Relaxed structures from a DFT study of Cl substituting for Mo at the coincidence interface of tetragonal MoSi2(110) with β-Si3N4(0001)

They can include metastable forms and reference structures, such as a clean host or a free molecule. Learned potentials proposed many of the starting structures, and made any amorphous part.

A periodic cell (ClMo17N32Si60), relaxed in r2SCAN with the first 23 atoms held:
110
Lattice="6.7653 3.9183 0 -6.7868 3.9183 0 -1.0811 -1.0037 25.6823" pbc="T T T"
Si 0.941 5.972 0.062
Si -1.413 4.756 0.24
Mo -3.772 3.502 0.374
Si 0.759 0.897 0.512
Mo 5.305 3.437 0.501
Si 3.086 4.744 0.546
Mo 0.748 3.453 0.586
N -0.237 2.461 22.421
N 4.633 2.502 22.407
N -4.623 2.764 22.398
Si 1.504 2.248 22.485
Si 3.913 4.116 22.478
Si 1.093 5.274 22.542
N 2.167 3.876 22.606
N -2.298 1.153 23.783
N 2.047 1.276 23.806
Si -4.085 3.576 23.821
Si -1.153 2.476 23.9
N -2.33 3.887 23.904
Si -1.728 5.633 23.895
N 0.05 5.395 23.954
Si -2.576 1.001 25.525
Si 1.743 1.267 25.553
Si -2.599 4.095 2.533
Si -0.34 0.17 2.622
Si -4.841 2.8 2.613
Si 4.19 2.77 2.629
Mo -2.582 1.5 2.69
Mo 1.94 1.477 2.683
Si -0.342 2.781 2.682
Si 1.935 4.091 2.672
Mo -0.329 5.401 2.657
Si -1.418 4.745 4.847
Si 0.855 0.824 4.858
Si -1.421 2.129 4.888
Si 3.095 2.123 4.867
Mo -3.679 3.441 4.873
Mo 0.833 3.432 4.905
Mo 5.353 3.429 4.88
Si 3.099 4.746 4.866
Si 0.817 6.039 4.851
Si -0.26 0.162 7.111
Mo -2.515 1.468 7.085
Mo 2.008 1.47 7.103
Si -4.78 2.766 7.079
Si 4.249 2.773 7.082
Si -2.525 4.073 7.112
Mo -0.264 5.389 7.102
Si -0.247 2.783 7.155
Si 1.977 4.072 7.159
Mo 5.42 3.432 9.248
Si 0.96 0.803 9.313
Mo -3.607 3.413 9.267
Si 3.184 4.741 9.298
Si -1.355 4.776 9.339
Si -1.399 2.079 9.387
Si 3.18 2.146 9.421
Mo 0.9 3.426 9.402
Si 0.921 6.03 9.422
Si -0.299 0.194 11.314
Si -2.45 3.886 11.347
Mo 2.001 1.408 11.543
Mo -0.241 5.396 11.576
Si 1.604 3.799 11.92
Si -0.497 2.627 12.093
Cl -2.92 1.047 12.353
Si -5.21 3.085 12.355
Si -2.511 5.971 12.405
Si 1.297 2.048 13.867
N -0.454 2.277 13.873
N 1.825 3.835 13.903
Si 0.689 5.263 13.916
N -4.923 2.679 14.011
N 4.316 2.569 14.085
Si 3.522 4.061 14.203
N -2.538 3.854 15.171
Si -1.463 2.445 15.26
Si -4.285 3.62 15.299
N -2.57 1.068 15.437
N 1.792 1.306 15.353
N -0.149 5.269 15.425
Si -1.88 5.482 15.367
Si 1.3 2.216 16.744
N -0.458 2.408 16.707
N 2.018 3.847 16.718
N 4.496 2.44 16.817
N -4.764 2.795 16.761
Si 0.959 5.283 16.777
Si 3.774 4.055 16.853
N -2.426 0.997 18.225
N 1.825 1.364 18.168
Si -1.404 2.441 18.174
Si -4.225 3.67 18.164
N -2.459 3.863 18.15
N 0.022 5.295 18.234
Si -1.74 5.479 18.214
Si 1.391 2.244 19.61
N -0.37 2.432 19.58
N 4.605 2.442 19.633
N -4.692 2.821 19.6
N 2.111 3.863 19.637
Si 1.058 5.29 19.648
Si 3.872 4.054 19.655
N -2.356 1.021 21.032
N 1.927 1.377 21.019
Si -1.315 2.451 21.047
Si -4.14 3.677 21.012
N -2.377 3.872 21.068
N 0.091 5.296 21.089
Si -1.663 5.491 21.05

A periodic cell (ClMo17N32Si60), relaxed in r2SCAN with the first 23 atoms held:
110
Lattice="6.7653 3.9183 0 -6.7868 3.9183 0 -1.0811 -1.0037 25.6823" pbc="T T T"
Si 0.941 5.972 0.062
Si -1.413 4.756 0.24
Mo -3.772 3.502 0.374
Si 0.759 0.897 0.512
Mo 5.305 3.437 0.501
Si 3.086 4.744 0.546
Mo 0.748 3.453 0.586
N -0.237 2.461 22.421
N 4.633 2.502 22.407
N -4.623 2.764 22.398
Si 1.504 2.248 22.485
Si 3.913 4.116 22.478
Si 1.093 5.274 22.542
N 2.167 3.876 22.606
N -2.298 1.153 23.783
N 2.047 1.276 23.806
Si -4.085 3.576 23.821
Si -1.153 2.476 23.9
N -2.33 3.887 23.904
Si -1.728 5.633 23.895
N 0.05 5.395 23.954
Si -2.576 1.001 25.525
Si 1.743 1.267 25.553
Si -2.625 4.072 2.546
Si -0.364 0.147 2.632
Si 4.166 2.749 2.631
Si -4.866 2.779 2.622
Mo -2.613 1.477 2.709
Mo 1.911 1.451 2.702
Si -0.369 2.757 2.678
Si 1.912 4.07 2.681
Mo -0.357 5.376 2.675
Si -1.468 4.702 4.85
Si 0.81 0.784 4.867
Si -1.47 2.086 4.915
Si 3.052 2.085 4.891
Mo -3.723 3.398 4.909
Mo 0.79 3.389 4.922
Mo 5.304 3.393 4.904
Si 3.057 4.706 4.88
Si 0.775 6 4.87
Si -0.328 0.098 7.135
Mo -2.571 1.401 7.146
Mo 1.943 1.424 7.133
Si -4.828 2.721 7.118
Si -0.313 2.729 7.14
Si 4.199 2.721 7.119
Mo -0.334 5.338 7.105
Si -2.593 4.017 7.173
Si 1.924 4.027 7.165
Si 0.848 0.742 9.325
Mo 0.831 3.352 9.335
Si 0.786 5.93 9.309
Si 3.084 2.033 9.402
Si -1.424 2.051 9.383
Mo -3.699 3.347 9.367
Mo 5.337 3.324 9.37
Si -1.374 4.668 9.383
Si 3.044 4.671 9.434
Si -0.279 0.112 11.365
Mo -2.572 1.385 11.545
Si -2.45 3.973 11.456
Mo 1.885 1.311 11.551
Si 2.31 3.729 11.82
Si 4.349 2.412 11.992
Si -0.431 2.232 12.316
Si -4.297 2.982 12.398
Cl 0.202 5.235 12.377
N 4.694 2.611 13.79
N 2.213 3.861 13.832
Si 4.046 4.269 13.817
Si 1.557 2.157 13.887
N -0.171 2.521 13.996
N -4.718 2.738 14.08
Si 1.183 5.216 14.185
N -2.367 3.93 15.164
Si -1.689 5.562 15.209
N -2.306 1.097 15.336
Si -1.291 2.535 15.303
Si -4.107 3.704 15.35
N 1.994 1.391 15.378
N 0.056 5.282 15.43
N 4.654 2.492 16.69
N 2.161 3.928 16.698
Si 3.935 4.112 16.728
Si 1.448 2.293 16.759
N -0.311 2.484 16.753
N -4.632 2.86 16.785
Si 1.1 5.343 16.834
N -2.364 3.909 18.141
Si -1.658 5.532 18.145
N -2.333 1.027 18.171
N 1.936 1.426 18.186
Si -1.311 2.477 18.176
Si -4.123 3.727 18.193
N 0.104 5.354 18.231
Si 1.448 2.282 19.623
N -0.315 2.454 19.6
N 4.654 2.472 19.582
N -4.633 2.856 19.603
N 2.16 3.904 19.629
Si 3.925 4.089 19.606
Si 1.109 5.329 19.659
N -2.334 1.028 21.022
N 1.96 1.397 21.027
Si -1.296 2.461 21.043
Si -4.111 3.695 21.028
Si -1.646 5.516 21.024
N -2.352 3.89 21.065
N 0.111 5.321 21.079

A periodic cell (ClMo17N32Si60), relaxed in r2SCAN with the first 23 atoms held:
110
Lattice="6.7653 3.9183 0 -6.7868 3.9183 0 -1.0811 -1.0037 25.6823" pbc="T T T"
Si 0.941 5.972 0.062
Si -1.413 4.756 0.24
Mo -3.772 3.502 0.374
Si 0.759 0.897 0.512
Mo 5.305 3.437 0.501
Si 3.086 4.744 0.546
Mo 0.748 3.453 0.586
N -0.237 2.461 22.421
N 4.633 2.502 22.407
N -4.623 2.764 22.398
Si 1.504 2.248 22.485
Si 3.913 4.116 22.478
Si 1.093 5.274 22.542
N 2.167 3.876 22.606
N -2.298 1.153 23.783
N 2.047 1.276 23.806
Si -4.085 3.576 23.821
Si -1.153 2.476 23.9
N -2.33 3.887 23.904
Si -1.728 5.633 23.895
N 0.05 5.395 23.954
Si -2.576 1.001 25.525
Si 1.743 1.267 25.553
Si -2.606 4.064 2.544
Si -0.346 0.137 2.631
Si 4.188 2.739 2.636
Si -4.847 2.769 2.621
Mo 1.93 1.444 2.699
Mo -2.591 1.466 2.707
Si -0.348 2.747 2.681
Si 1.931 4.058 2.68
Mo -0.338 5.369 2.674
Si 0.84 0.764 4.865
Si -1.435 2.069 4.913
Si 3.085 2.068 4.889
Mo -3.688 3.38 4.896
Mo 0.823 3.377 4.921
Mo 5.341 3.377 4.915
Si -1.426 4.688 4.853
Si 3.091 4.691 4.88
Si 0.808 5.985 4.868
Mo -2.532 1.398 7.147
Mo 1.99 1.382 7.112
Si -4.784 2.696 7.11
Si -0.26 2.697 7.139
Si 4.253 2.701 7.126
Si -2.547 3.993 7.121
Mo -0.265 5.304 7.125
Si -0.275 0.077 7.186
Si 1.981 3.995 7.161
Si 3.097 2.01 9.319
Mo 0.888 3.344 9.336
Si -1.371 4.638 9.315
Si 0.94 0.77 9.406
Si -1.352 2.008 9.389
Mo -3.645 3.332 9.369
Mo 5.387 3.3 9.362
Si 3.144 4.592 9.429
Si 0.875 5.947 9.386
Si -0.126 0.077 11.425
Si -2.413 3.91 11.379
Mo -0.272 5.224 11.533
Mo -2.462 1.261 11.57
Si 2.011 4.286 11.787
Si -4.719 2.781 11.981
Si -0.682 2.787 12.36
Si 4.842 2.812 12.369
Cl 2.273 1.644 12.466
N -4.909 2.944 13.806
N 2.029 4.101 13.817
Si 0.761 5.466 13.843
Si 3.833 4.427 13.914
N -0.233 2.517 14.025
N 4.472 2.787 14.06
Si 1.459 2.498 14.166
N -2.458 3.997 15.129
Si -4.22 3.748 15.197
Si -1.381 2.602 15.335
Si -1.805 5.638 15.304
N -2.463 1.238 15.411
N 1.941 1.486 15.419
N -0.058 5.413 15.364
N -4.717 2.921 16.677
N 2.073 3.963 16.696
Si 1.017 5.401 16.734
Si 1.378 2.336 16.827
N -0.381 2.529 16.77
N 4.56 2.547 16.78
Si 3.843 4.168 16.77
Si -4.179 3.739 18.132
N -2.418 3.938 18.131
N -2.398 1.067 18.206
N 1.874 1.432 18.202
Si -1.372 2.51 18.198
N 0.066 5.383 18.191
Si -1.7 5.563 18.174
Si 1.412 2.288 19.64
N -0.349 2.473 19.605
N 4.63 2.487 19.614
N -4.662 2.864 19.564
N 2.128 3.906 19.629
Si 3.892 4.099 19.627
Si 1.079 5.338 19.623
N -2.352 1.038 21.033
N 1.94 1.393 21.026
Si -4.129 3.69 21.006
Si -1.653 5.516 21.032
Si -1.313 2.468 21.054
N -2.369 3.893 21.063
N 0.105 5.324 21.069

A slab (ClMo17N32Si60), relaxed in r2SCAN with the first 23 atoms held:
110
Lattice="6.7653 3.9183 0 -6.7868 3.9183 0 0 0 36.77" pbc="T T F"
N -0.237 2.461 15.292
N -4.623 2.764 15.269
Si 3.913 4.116 15.349
N -2.154 6.42 15.278
Si 1.504 2.248 15.356
Si 1.093 5.274 15.412
N 2.167 3.876 15.477
N 2.047 1.276 16.677
Si -4.085 3.576 16.692
N 4.467 5.071 16.654
Si -1.153 2.476 16.771
N -2.33 3.887 16.775
N 0.05 5.395 16.824
Si -1.728 5.633 16.766
Si 1.743 1.267 18.424
Si 4.189 4.919 18.395
Si -0.14 4.968 18.615
Si -2.494 3.752 18.793
Mo 1.912 6.416 18.927
Mo -0.333 2.449 19.139
Si 2.005 3.74 19.099
Si 6.443 3.812 19.066
Mo -2.563 6.351 19.054
Cl 0.057 5.379 4.914
N 2.139 3.893 6.526
Si 1.149 5.418 6.622
N -0.299 2.411 6.738
N -4.613 2.81 6.747
N -2.248 6.38 6.775
Si 1.299 2.447 6.933
Si 3.789 3.864 6.964
N 1.967 1.419 8.148
Si -1.313 2.445 8.065
Si -4.106 3.679 8.06
N -2.347 3.879 8.091
N 0.134 5.314 8.092
Si -1.634 5.503 8.06
N 4.365 4.948 8.163
Si 1.125 5.342 9.54
Si 1.42 2.249 9.607
N -0.339 2.404 9.583
N -4.629 2.869 9.576
N 2.16 3.87 9.556
Si 3.937 4.037 9.613
N -2.088 6.363 9.589
N 1.936 1.39 11.034
Si -1.313 2.443 11.007
Si -4.117 3.692 10.997
N -2.353 3.877 11.025
N 4.425 4.915 11.036
N 0.145 5.311 11.016
Si -1.618 5.494 11.002
N -4.625 2.836 12.445
Si 1.452 2.254 12.466
N -0.312 2.428 12.453
N 2.172 3.87 12.501
Si 3.935 4.057 12.467
Si 1.123 5.301 12.467
N -2.103 6.365 12.453
N 1.957 1.384 13.9
Si -1.292 2.447 13.889
Si -4.111 3.681 13.866
N -2.348 3.877 13.949
N 4.434 4.932 13.894
N 0.128 5.306 13.931
Si -1.631 5.502 13.884
Si -3.727 3.095 21.122
Si 3.068 1.777 21.206
Si 5.298 3.09 21.205
Si 0.801 5.723 21.2
Mo 0.809 0.471 21.29
Si -1.466 1.788 21.25
Si 0.806 3.095 21.252
Mo -1.46 4.401 21.274
Mo 3.048 4.418 21.295
Si 1.934 1.134 23.49
Mo -0.324 2.437 23.523
Mo 4.188 2.447 23.516
Si -2.576 3.757 23.454
Si 1.943 3.759 23.468
Si 6.46 3.755 23.463
Si -0.343 5.049 23.477
Si 4.179 5.054 23.503
Mo 1.926 6.365 23.524
Si -1.447 1.804 25.745
Si 3.08 1.788 25.74
Si 0.797 3.103 25.743
Si 5.322 3.085 25.738
Mo 0.81 0.491 25.774
Si -3.717 3.096 25.764
Mo -1.456 4.404 25.755
Mo 3.064 4.398 25.776
Si 0.804 5.714 25.765
Si 1.921 1.131 28.019
Mo -0.332 2.461 28.003
Si 1.953 3.757 28.023
Si 6.465 3.764 28.022
Si 4.174 5.042 28.021
Mo -2.581 6.346 28.002
Mo 1.926 6.363 28.049
Si -2.554 3.768 28.065
Si -0.358 5.039 28.057
Mo 0.784 0.538 30.184
Si -1.431 1.765 30.216
Si 3.054 1.821 30.211
Si 0.818 3.068 30.214
Si 5.305 3.123 30.216
Mo 3.09 4.351 30.185
Si -3.777 3.058 30.328
Si 0.867 5.751 30.328

A slab (ClMo17N32Si60), relaxed in r2SCAN with the first 23 atoms held:
110
Lattice="6.7653 3.9183 0 -6.7868 3.9183 0 0 0 36.77" pbc="T T F"
N -0.237 2.461 15.292
N -4.623 2.764 15.269
Si 3.913 4.116 15.349
N -2.154 6.42 15.278
Si 1.504 2.248 15.356
Si 1.093 5.274 15.412
N 2.167 3.876 15.477
N 2.047 1.276 16.677
Si -4.085 3.576 16.692
N 4.467 5.071 16.654
Si -1.153 2.476 16.771
N -2.33 3.887 16.775
N 0.05 5.395 16.824
Si -1.728 5.633 16.766
Si 1.743 1.267 18.424
Si 4.189 4.919 18.395
Si -0.14 4.968 18.615
Si -2.494 3.752 18.793
Mo 1.912 6.416 18.927
Mo -0.333 2.449 19.139
Si 2.005 3.74 19.099
Si 6.443 3.812 19.066
Mo -2.563 6.351 19.054
N 2.169 3.866 6.499
N -0.301 2.463 6.699
N -4.592 2.794 6.699
N -2.16 6.348 6.703
Si 1.283 2.416 6.936
Si 3.869 3.821 6.936
Si 1.354 5.357 6.942
Si -1.312 2.446 8.046
Si -4.104 3.682 8.044
Si -1.638 5.479 8.048
N 1.977 1.416 8.137
N -2.352 3.869 8.073
N 4.381 4.925 8.137
N 0.143 5.255 8.146
N 2.169 3.866 9.544
Si 1.424 2.24 9.604
N -0.336 2.396 9.563
N -4.634 2.862 9.564
Si 3.951 4.034 9.604
Si 1.13 5.324 9.615
N -2.081 6.352 9.566
N 1.94 1.386 11.025
Si -1.308 2.441 11.002
Si -4.111 3.687 10.998
N -2.352 3.87 11.017
N 4.431 4.91 11.022
N 0.135 5.306 11.041
Si -1.631 5.486 11.004
N -0.31 2.424 12.444
N -4.625 2.833 12.44
N -2.109 6.363 12.444
Si 1.453 2.251 12.467
N 2.172 3.87 12.489
Si 3.936 4.058 12.466
Si 1.123 5.301 12.49
N 1.958 1.383 13.893
Si -1.289 2.448 13.892
Si -4.109 3.679 13.872
N -2.347 3.876 13.938
N 4.435 4.931 13.885
N 0.124 5.307 13.933
Si -1.637 5.502 13.889
Si -3.729 3.094 21.123
Si -1.468 1.788 21.247
Si 3.067 1.778 21.205
Si 5.295 3.09 21.206
Si 0.798 5.724 21.201
Mo 0.807 0.472 21.292
Si 0.803 3.095 21.252
Mo -1.462 4.401 21.277
Mo 3.045 4.418 21.297
Si 1.931 1.135 23.492
Mo -0.326 2.438 23.525
Mo 4.185 2.448 23.524
Si -2.579 3.759 23.453
Si 1.939 3.76 23.462
Si 6.458 3.756 23.463
Si -0.347 5.05 23.478
Si 4.177 5.056 23.499
Mo 1.924 6.366 23.533
Si -1.442 1.809 25.741
Si 3.078 1.786 25.744
Si 0.789 3.099 25.738
Si 5.323 3.085 25.737
Mo 0.804 0.499 25.784
Si -3.72 3.103 25.766
Mo -1.455 4.401 25.765
Mo 3.061 4.398 25.778
Si 0.798 5.719 25.766
Si 1.925 1.127 28.032
Si 1.961 3.764 27.99
Si 6.463 3.755 28.039
Si 4.145 5.039 27.963
Mo -2.583 6.348 28.003
Mo -0.333 2.479 28.055
Si -2.56 3.777 28.083
Si -0.361 5.046 28.06
Mo 1.916 6.368 28.053
Si -1.526 1.623 30.074
Mo 0.793 0.528 30.207
Si 3.09 1.802 30.215
Si 0.905 3.131 30.201
Mo 3.089 4.356 30.16
Si -1.477 6.947 30.248
Si -3.763 3.064 30.329
Si 0.885 5.752 30.339
Cl 0.184 2.279 32.194

A slab (ClMo17N32Si60), relaxed in r2SCAN with the first 23 atoms held:
110
Lattice="6.7653 3.9183 0 -6.7868 3.9183 0 0 0 36.77" pbc="T T F"
N -0.237 2.461 15.292
N -4.623 2.764 15.269
Si 3.913 4.116 15.349
N -2.154 6.42 15.278
Si 1.504 2.248 15.356
Si 1.093 5.274 15.412
N 2.167 3.876 15.477
N 2.047 1.276 16.677
Si -4.085 3.576 16.692
N 4.467 5.071 16.654
Si -1.153 2.476 16.771
N -2.33 3.887 16.775
N 0.05 5.395 16.824
Si -1.728 5.633 16.766
Si 1.743 1.267 18.424
Si 4.189 4.919 18.395
Si -0.14 4.968 18.615
Si -2.494 3.752 18.793
Mo 1.912 6.416 18.927
Mo -0.333 2.449 19.139
Si 2.005 3.74 19.099
Si 6.443 3.812 19.066
Mo -2.563 6.351 19.054
N 2.169 3.866 6.498
N -0.301 2.463 6.699
N -4.592 2.794 6.699
N -2.16 6.348 6.703
Si 1.283 2.416 6.935
Si 3.869 3.821 6.936
Si 1.354 5.357 6.942
Si -1.312 2.446 8.046
Si -4.104 3.682 8.044
Si -1.638 5.479 8.048
N 1.977 1.416 8.137
N -2.352 3.869 8.073
N 4.381 4.925 8.137
N 0.143 5.255 8.146
N 2.169 3.866 9.544
Si 1.424 2.24 9.604
N -0.336 2.396 9.563
N -4.633 2.862 9.563
Si 3.951 4.034 9.604
Si 1.13 5.324 9.615
N -2.08 6.352 9.566
N 1.94 1.386 11.025
Si -1.308 2.441 11.002
Si -4.11 3.687 10.997
N -2.352 3.87 11.017
N 4.431 4.91 11.022
N 0.136 5.306 11.041
Si -1.631 5.486 11.004
N -0.31 2.424 12.444
N -4.625 2.833 12.44
N -2.109 6.363 12.444
Si 1.453 2.251 12.467
N 2.172 3.87 12.489
Si 3.936 4.058 12.466
Si 1.123 5.301 12.49
N 1.958 1.383 13.893
Si -1.289 2.448 13.892
Si -4.109 3.679 13.872
N -2.347 3.876 13.938
N 4.435 4.931 13.885
N 0.124 5.307 13.933
Si -1.637 5.502 13.889
Si -3.728 3.094 21.121
Si 3.067 1.778 21.205
Si 5.295 3.09 21.205
Si 0.799 5.724 21.195
Mo 0.805 0.476 21.292
Si -1.466 1.789 21.252
Si 0.803 3.095 21.255
Mo -1.461 4.399 21.272
Mo 3.046 4.416 21.3
Si -2.58 3.757 23.441
Si 1.931 1.135 23.492
Mo -0.327 2.442 23.545
Mo 4.19 2.441 23.524
Si 1.942 3.761 23.472
Si 6.459 3.755 23.462
Si -0.345 5.05 23.466
Si 4.176 5.054 23.509
Mo 1.923 6.37 23.511
Si 3.067 1.806 25.743
Si -3.723 3.087 25.724
Si 5.312 3.105 25.737
Si 0.814 5.713 25.727
Mo 0.818 0.476 25.783
Si -1.444 1.792 25.779
Si 0.805 3.094 25.778
Mo -1.463 4.412 25.772
Mo 3.056 4.41 25.77
Si 1.921 1.133 28.03
Mo 4.185 2.464 28.003
Si -2.561 3.773 27.985
Si 6.459 3.762 28.038
Si -0.367 5.032 27.959
Mo -0.325 2.437 28.054
Si 1.966 3.764 28.084
Si 4.16 5.038 28.065
Mo 1.947 6.34 28.052
Si 0.612 5.733 30.071
Si 3.086 1.806 30.213
Si 5.256 3.122 30.25
Si -3.635 3.167 30.195
Mo -5.948 4.37 30.206
Mo -1.485 4.457 30.158
Si -1.373 1.85 30.34
Si 0.747 3.072 30.33
Cl -4.732 2.972 32.192

A slab (ClMo17N32Si60, net moment 0.8 μB), relaxed in r2SCAN with the first 23 atoms held:
110
Lattice="6.7653 3.9183 0 -6.7868 3.9183 0 0 0 36.77" pbc="T T F"
N -0.237 2.461 15.292
N -4.623 2.764 15.269
Si 3.913 4.116 15.349
N -2.154 6.42 15.278
Si 1.504 2.248 15.356
Si 1.093 5.274 15.412
N 2.167 3.876 15.477
N 2.047 1.276 16.677
Si -4.085 3.576 16.692
N 4.467 5.071 16.654
Si -1.153 2.476 16.771
N -2.33 3.887 16.775
N 0.05 5.395 16.824
Si -1.728 5.633 16.766
Si 1.743 1.267 18.424
Si 4.189 4.919 18.395
Si -0.14 4.968 18.615
Si -2.494 3.752 18.793
Mo 1.912 6.416 18.927
Mo -0.333 2.449 19.139
Si 2.005 3.74 19.099
Si 6.443 3.812 19.066
Mo -2.563 6.351 19.054
Cl 0.092 5.37 4.894
N 2.163 3.887 6.528
Si 1.141 5.364 6.622
N -0.275 2.426 6.732
N -2.238 6.359 6.747
N -4.667 2.829 6.774
Si 1.316 2.432 6.938
Si 3.82 3.844 6.961
Si -1.635 5.501 8.045
Si -1.295 2.436 8.054
Si -4.083 3.692 8.101
N -2.339 3.867 8.071
N 0.144 5.325 8.085
N 1.98 1.41 8.16
N 4.367 4.95 8.152
N 2.164 3.868 9.549
Si 1.132 5.337 9.545
Si 1.426 2.247 9.612
N -0.333 2.405 9.579
N -4.62 2.865 9.583
Si 3.941 4.04 9.606
N -2.083 6.361 9.576
N 1.939 1.388 11.037
Si -1.31 2.445 11.005
Si -4.11 3.692 11.009
N -2.349 3.878 11.023
N 4.428 4.915 11.03
N 0.148 5.313 11.012
Si -1.617 5.494 10.998
N -4.623 2.834 12.448
N -2.101 6.366 12.447
Si 1.453 2.254 12.469
N -0.311 2.428 12.451
N 2.174 3.871 12.497
Si 3.938 4.058 12.465
Si 1.124 5.3 12.468
N 1.958 1.384 13.899
Si -1.291 2.448 13.89
Si -4.11 3.681 13.87
N -2.348 3.878 13.947
N 4.435 4.932 13.891
N 0.128 5.306 13.929
Si -1.631 5.503 13.883
Si -3.727 3.095 21.123
Si 3.068 1.777 21.206
Si 5.297 3.09 21.205
Si 0.8 5.723 21.2
Mo 0.809 0.472 21.29
Si -1.466 1.788 21.25
Si 0.806 3.095 21.253
Mo -1.46 4.401 21.274
Mo 3.047 4.419 21.295
Si 1.933 1.135 23.491
Mo -0.324 2.437 23.523
Mo 4.187 2.448 23.516
Si -2.577 3.757 23.454
Si 1.943 3.76 23.468
Si 6.459 3.755 23.463
Si -0.344 5.049 23.477
Si 4.179 5.054 23.503
Mo 1.926 6.365 23.524
Si -1.447 1.804 25.745
Si 3.08 1.788 25.74
Si 0.797 3.103 25.743
Si 5.322 3.085 25.738
Mo 0.809 0.491 25.774
Si -3.717 3.096 25.764
Mo -1.456 4.405 25.755
Mo 3.063 4.399 25.776
Si 0.804 5.714 25.765
Si 1.921 1.131 28.019
Mo -0.332 2.462 28.003
Si 1.953 3.758 28.023
Si 6.465 3.765 28.022
Si 4.174 5.043 28.021
Mo -2.581 6.346 28.002
Mo 1.926 6.363 28.05
Si -2.554 3.769 28.065
Si -0.359 5.039 28.057
Mo 0.784 0.537 30.184
Si -1.431 1.765 30.217
Si 3.054 1.821 30.212
Si 0.818 3.067 30.214
Si 5.305 3.122 30.216
Mo 3.09 4.35 30.185
Si -3.777 3.057 30.328
Si 0.867 5.751 30.328
